Relaxed surfaces of Ba2La2O5 (Pnma)

Miller indices refer to the conventional cell with roughly a = 6.6 Å, b = 17.4 Å, c = 6.6 Å. A slab's termination, or an adsorbate's site, needn't be the most stable one. Unless it was free, the lattice is the bulk crystal's, which may come from another functional.

A (100) slab (16 Ba, 16 La and 40 O atoms), relaxed in r2SCAN with the first 32 atoms held:
72
Lattice="6.5788 0 0 0 17.2249 0 0 0 28.3653" pbc="T T F"
O 4.183 4.306 11.942
La 0.298 12.919 12.145
O 0.665 2.404 12.206
O 0.665 6.208 12.206
Ba 3.388 10.534 12.249
Ba 3.388 15.304 12.249
La 0 0 12.538
La 0 8.612 12.538
Ba 3.19 1.921 12.826
Ba 3.19 6.691 12.826
La 6.281 4.306 12.93
O 5.914 11.017 12.869
O 5.914 14.82 12.869
O 2.396 12.919 13.133
O 1.942 9.055 13.885
O 1.942 16.782 13.885
O 5.232 0.443 14.481
O 5.232 8.17 14.481
O 5.685 4.306 15.232
La 2.992 12.919 15.435
O 2.624 2.404 15.497
O 2.624 6.208 15.497
Ba 6.48 10.534 15.539
Ba 6.48 15.304 15.539
La 3.289 0 15.828
La 3.289 8.612 15.828
Ba 0.099 1.921 16.116
Ba 0.099 6.691 16.116
La 3.587 4.306 16.221
O 3.955 11.017 16.159
O 3.955 14.82 16.159
O 0.894 12.919 16.423
O 5.48 0.113 8.243
O 5.48 8.5 8.243
La 3.014 12.919 8.846
O 2.741 2.263 9.232
O 5.829 4.306 9.208
O 2.741 6.349 9.232
Ba 6.462 10.47 9.202
Ba 6.462 15.368 9.202
La 3.481 0.128 9.254
La 3.481 8.484 9.254
Ba 0.207 2.027 9.484
Ba 0.207 6.585 9.484
La 3.683 4.306 9.645
O 3.967 11.151 9.581
O 3.967 14.686 9.581
O 1.011 12.919 9.811
O 1.453 9.17 10.619
O 1.453 16.668 10.619
O 4.615 0.284 11.216
O 4.615 8.328 11.216
O 1.326 8.897 17.149
O 1.326 16.94 17.149
O 4.743 0.557 17.746
O 4.743 8.055 17.746
O 4.301 4.306 18.555
La 0.394 12.919 18.72
O 0.677 2.539 18.785
O 0.677 6.074 18.785
Ba 3.496 10.64 18.881
Ba 3.496 15.197 18.881
La 0.191 8.741 19.111
O 6.03 10.876 19.133
O 6.03 14.962 19.133
La 0.191 17.097 19.111
Ba 3.173 1.857 19.164
Ba 3.173 6.755 19.164
O 2.54 12.919 19.157
La 6.303 4.306 19.52
O 2.19 8.725 20.123
O 2.19 17.112 20.123

A (101) slab (24 Ba, 24 La and 60 O atoms), relaxed in r2SCAN with the first 36 atoms held:
108
Lattice="9.3051 0 0 0 17.2249 0 0 0 29.1891" pbc="T T F"
O 4.416 2.404 12.553
O 4.416 6.208 12.553
O 2.327 9.055 12.836
La 4.72 12.919 12.769
O 2.327 16.782 12.836
O 8.6 11.017 13.021
O 8.6 14.82 13.021
La 0.488 12.919 13.19
La 0 0 13.257
La 4.653 0 13.257
La 8.817 4.306 13.325
La 0 8.612 13.257
La 4.653 8.612 13.257
O 0.705 2.404 13.494
O 0.705 6.208 13.494
O 6.978 0.443 13.678
La 4.585 4.306 13.745
O 6.978 8.17 13.678
O 4.889 11.017 13.962
O 4.889 14.82 13.962
O 6.767 4.306 14.53
Ba 7.112 10.534 15.31
Ba 7.112 15.304 15.31
Ba 2.6 10.534 15.449
O 1.273 12.919 15.372
Ba 2.6 15.304 15.449
O 4.231 0.443 15.584
O 4.231 8.17 15.584
O 0.42 9.055 15.583
O 0.42 16.782 15.583
Ba 2.052 1.921 15.718
Ba 2.052 6.691 15.718
O 3.379 4.306 15.795
Ba 6.844 1.921 15.857
Ba 6.844 6.691 15.857
O 7.189 12.919 16.637
La 1.306 12.919 8.294
La 4.02 4.306 8.537
O 3.489 11.419 8.478
La 5.016 12.919 8.528
O 3.489 14.418 8.478
La 9.15 0.05 8.632
La 9.15 8.563 8.632
O 6.808 9.271 8.58
O 6.808 16.567 8.58
O 8.496 2.242 8.669
O 8.496 6.37 8.669
La 4.568 8.69 8.677
La 4.568 17.148 8.677
O 2.216 0.236 9.038
O 2.216 8.376 9.038
O 4.759 2.339 9.132
La 9.151 4.306 9.142
O 4.759 6.273 9.132
O 0.239 11.238 9.147
O 0.239 14.599 9.147
O 2.16 4.306 9.743
O 5.813 12.919 10.642
O 4.835 9.105 10.846
Ba 2.275 10.469 10.752
Ba 7.255 10.639 10.754
Ba 7.255 15.199 10.754
Ba 2.275 15.369 10.752
O 4.835 16.732 10.846
O 8.923 0.126 10.877
Ba 6.748 1.885 10.851
Ba 6.748 6.728 10.851
O 8.923 8.486 10.877
Ba 2.344 1.906 11.081
O 7.989 4.306 11.15
Ba 2.344 6.706 11.081
O 2.534 12.919 11.979
O 9.041 2.397 17.205
O 9.041 6.215 17.205
O 4.06 10.9 17.664
O 4.06 14.937 17.664
O 7.046 9.078 17.753
La 9.126 12.919 17.777
O 7.046 16.759 17.753
La 4.677 0.047 17.92
La 0.083 8.64 17.914
La 4.677 8.565 17.92
La 0.083 17.197 17.914
La 4.187 4.306 17.963
La 5.158 12.919 18.04
O 5.392 2.428 18.131
O 5.392 6.185 18.131
O 2.364 0.657 18.282
O 2.364 7.955 18.282
La 9.297 4.306 18.397
O 0.342 10.903 18.791
O 0.342 14.934 18.791
O 2.241 4.306 19.397
O 7.15 12.919 19.451
Ba 2.786 10.722 19.919
Ba 2.786 15.116 19.919
O 7.758 4.306 20.031
Ba 7.204 10.456 20.037
O 3.777 12.919 19.96
Ba 7.204 15.381 20.037
O 9.175 0.81 20.197
Ba 6.919 1.924 20.165
Ba 6.919 6.689 20.165
O 9.175 7.803 20.197
O 4.94 8.914 20.24
O 4.94 16.923 20.24
Ba 2.118 1.777 20.375
Ba 2.118 6.835 20.375

A (141) slab (32 Ba, 32 La and 80 O atoms), relaxed in r2SCAN with the first 56 atoms held:
144
Lattice="9.3051 0 0 0.0049 25.3581 0 0 0 28.3933" pbc="T T F"
O 6.98 3.423 12.006
Ba 7.117 19.307 12.26
La 4.725 22.791 12.285
Ba 2.605 19.204 12.355
Ba 2.054 6.328 12.537
Ba 2.461 0.603 12.601
La 0.001 3.414 12.617
La 4.654 3.414 12.617
Ba 6.847 6.226 12.632
O 2.33 15.484 12.578
La 0.004 16.093 12.617
La 4.656 16.093 12.617
La 0.493 22.482 12.571
Ba 7.253 0.501 12.696
La 8.819 9.705 12.662
O 6.983 16.703 12.655
La 4.588 9.396 12.948
Ba 6.708 12.983 12.878
Ba 2.195 12.88 12.973
O 2.327 3.406 13.227
O 6.77 8.82 13.481
O 4.419 11.563 13.534
O 5.074 1.407 13.872
O 9.07 5.565 13.902
O 8.887 14.085 13.872
O 8.605 23.898 13.852
O 1.278 20.881 14.053
O 0.707 10.872 14.173
O 3.952 17.9 14.221
O 3.381 7.892 14.34
O 8.885 2.008 14.522
O 5.358 4.874 14.542
O 5.077 14.687 14.521
O 4.894 23.208 14.491
O 0.24 17.21 14.86
O 7.194 19.953 14.912
O 2.327 0.008 15.166
Ba 2.463 15.892 15.421
La 0.071 19.377 15.445
Ba 7.256 15.79 15.516
Ba 6.705 2.914 15.698
O 6.981 12.069 15.738
La 5.145 19.068 15.731
La 0 0 15.777
La 4.653 0 15.777
Ba 2.193 2.811 15.793
La 4.165 6.29 15.823
La 0.002 12.679 15.777
La 4.655 12.679 15.777
O 2.329 13.289 15.816
Ba 7.117 22.547 15.761
Ba 2.605 22.444 15.856
Ba 2.054 9.569 16.038
La 9.239 5.981 16.108
Ba 6.847 9.466 16.133
O 6.983 25.35 16.388
O 4.932 4.826 8.618
O 4.322 15.089 8.555
O 9.198 9.158 8.722
O 2.615 0.143 8.898
O 7.181 1.109 8.921
O 6.805 12.478 8.892
O 4.833 21.93 8.967
Ba 2.457 22.869 9.191
La 0.242 0.577 9.337
O 2.404 6.792 9.347
La 4.916 0.536 9.388
Ba 2.719 4.033 9.417
Ba 6.954 9.903 9.391
La 4.574 13.129 9.364
O 6.97 18.906 9.427
Ba 7.007 3.7 9.51
La 4.654 19.751 9.522
O 2.221 20.111 9.547
Ba 7.145 22.759 9.493
La 4.735 6.827 9.616
La 0.067 7 9.56
La 0.005 19.499 9.637
Ba 2.107 9.808 9.668
La 8.993 12.906 9.653
Ba 6.485 16.262 9.678
O 0.084 23.821 9.765
O 2.107 12.516 9.93
Ba 2.359 15.99 9.856
O 7.079 7.137 10.14
O 8.953 15.003 10.348
O 0.274 4.727 10.478
O 4.27 2.23 10.604
O 4.521 9.267 10.653
O 4.212 17.563 10.702
O 5.755 24.391 10.987
O 8.575 21.132 11.071
O 5.174 14.229 11.224
O 8.306 11.402 11.264
O 0.441 18.108 11.27
O 0.303 1.322 11.434
O 4.38 5.64 11.549
O 0.813 8.299 11.497
O 4.891 20.533 11.732
O 2.558 23.292 11.887
O 2.1 5.48 16.506
O 9.073 8.239 16.661
O 0.279 23.133 16.844
O 3.845 20.473 16.897
O 4.35 2.092 16.96
O 4.217 10.665 17.123
O 5.658 17.371 17.13
O 8.79 14.543 17.17
O 5.389 7.641 17.322
O 8.209 4.382 17.407
O 0.447 11.21 17.691
O 0.138 19.506 17.74
O 0.384 1.185 17.789
O 4.385 24.045 17.915
O 5.011 13.769 18.045
O 6.884 21.636 18.253
Ba 2.3 12.782 18.537
O 2.552 16.257 18.463
O 4.575 4.951 18.628
Ba 7.478 12.511 18.715
La 4.971 15.867 18.741
Ba 2.552 18.964 18.725
O 2.438 8.661 18.847
La 4.653 9.274 18.756
La 4.591 21.772 18.834
La 9.228 21.945 18.777
Ba 6.818 6.013 18.901
La 0.004 9.022 18.871
Ba 6.957 25.073 18.883
La 9.042 2.878 19.005
O 6.994 9.867 18.966
La 0.085 15.643 19.029
Ba 7.01 18.87 19.003
O 2.254 21.981 19.047
Ba 1.94 24.74 18.977
La 4.411 2.838 19.057
Ba 2.202 5.903 19.202
O 9.131 6.842 19.427
O 6.777 2.305 19.472
O 2.039 3.271 19.495
O 7.159 16.295 19.501
O 4.766 19.614 19.671
O 0.337 13.684 19.838
O 9.032 23.947 19.776

A (121) slab (24 Ba, 24 La and 60 O atoms), relaxed in r2SCAN with the first 38 atoms held:
108
Lattice="9.3051 0 0 0.0025 19.5775 0 0 0 28.1383" pbc="T T F"
O 4.419 6.873 11.993
O 6.981 4.612 12.051
Ba 7.115 1.757 12.363
O 3.952 16.439 12.406
O 7.194 18.605 12.397
Ba 2.602 1.69 12.486
Ba 6.708 11.352 12.722
O 0.707 6.426 12.821
Ba 2.195 11.285 12.845
La 0.071 18.232 13.088
O 0.24 15.992 13.233
O 0.423 2.928 13.307
O 8.887 12.716 13.307
La 5.145 18.032 13.458
La 8.819 8.179 13.577
O 4.233 3.706 13.728
O 5.077 13.495 13.728
O 4.419 10.22 13.801
La 4.588 7.979 13.947
O 3.949 0.208 14.213
Ba 2.463 14.926 14.189
Ba 7.256 14.86 14.313
Ba 2.054 4.944 14.548
O 6.77 7.606 14.638
O 0.707 9.772 14.629
Ba 6.847 4.877 14.671
O 6.98 2.022 14.983
O 0.24 19.338 15.041
O 2.329 12.59 15.404
O 5.929 16.995 15.378
La 0.001 2.211 15.564
La 4.654 2.211 15.564
La 0.002 12 15.564
La 4.655 12 15.564
O 3.381 7.005 15.75
O 6.981 11.411 15.724
O 2.327 2.401 16.145
O 9.07 4.662 16.087
Ba 7.424 3.738 8.478
Ba 2.495 3.78 8.495
O 2.567 1.297 8.578
O 6.853 10.665 8.594
Ba 6.668 13.249 8.916
O 7.365 1.014 8.965
Ba 2.064 13.492 8.973
O 4.995 3.704 9.057
La 4.933 1.016 9.233
La 4.517 10.347 9.178
O 4.277 14.583 9.212
La 0.416 0.738 9.298
O 4.611 8.248 9.405
O 8.513 5.753 9.539
La 8.927 10.309 9.636
O 0.761 15.497 9.593
O 0.256 2.86 9.756
O 2.031 10.147 9.787
O 4.894 18.401 9.77
O 8.933 12.463 9.889
Ba 6.983 17.29 10.123
Ba 2.749 17.121 10.183
Ba 6.668 7.232 10.486
Ba 2.464 7.4 10.526
O 5.136 11.907 10.732
O 2.46 4.739 10.762
O 6.944 14.857 11.128
O 1.088 19.196 11.21
O 4.843 1.884 11.312
La 0.077 4.607 11.414
La 4.694 4.357 11.468
La 4.616 14.217 11.494
La 9.268 14.319 11.486
O 8.145 9.223 11.613
O 2.288 13.6 11.666
O 8.543 14.215 16.35
O 2.551 16.325 16.5
Ba 7.192 18.975 16.649
Ba 2.291 19.112 16.603
Ba 2.112 9.135 16.759
O 5.462 4.179 16.912
Ba 6.979 9.145 16.923
La 4.728 15.912 17.108
O 4.355 10.376 17.373
O 4.967 0.808 17.543
O 4.939 13.65 17.456
La 4.306 5.993 17.617
La 0.502 15.701 17.57
O 9.085 1.273 17.849
O 0.265 11.185 17.812
La 0.134 5.76 18.088
O 9.007 17.792 18.133
O 9.268 8.192 18.158
O 2.329 5.338 18.381
Ba 7.386 12.897 18.37
Ba 2.458 12.577 18.479
Ba 7.03 2.739 18.608
O 5.174 17.412 18.641
Ba 1.906 2.76 18.7
O 5.302 7.789 18.652
O 0.612 14.156 19.068
O 2.3 0.227 19.434
O 8.98 4.064 19.355
La 4.735 9.741 19.487
O 7.018 10.525 19.461
La 4.753 19.364 19.514
La 0.047 9.879 19.607
La 9.221 19.405 19.608
O 2.383 10.236 19.71
O 6.979 0.481 19.898
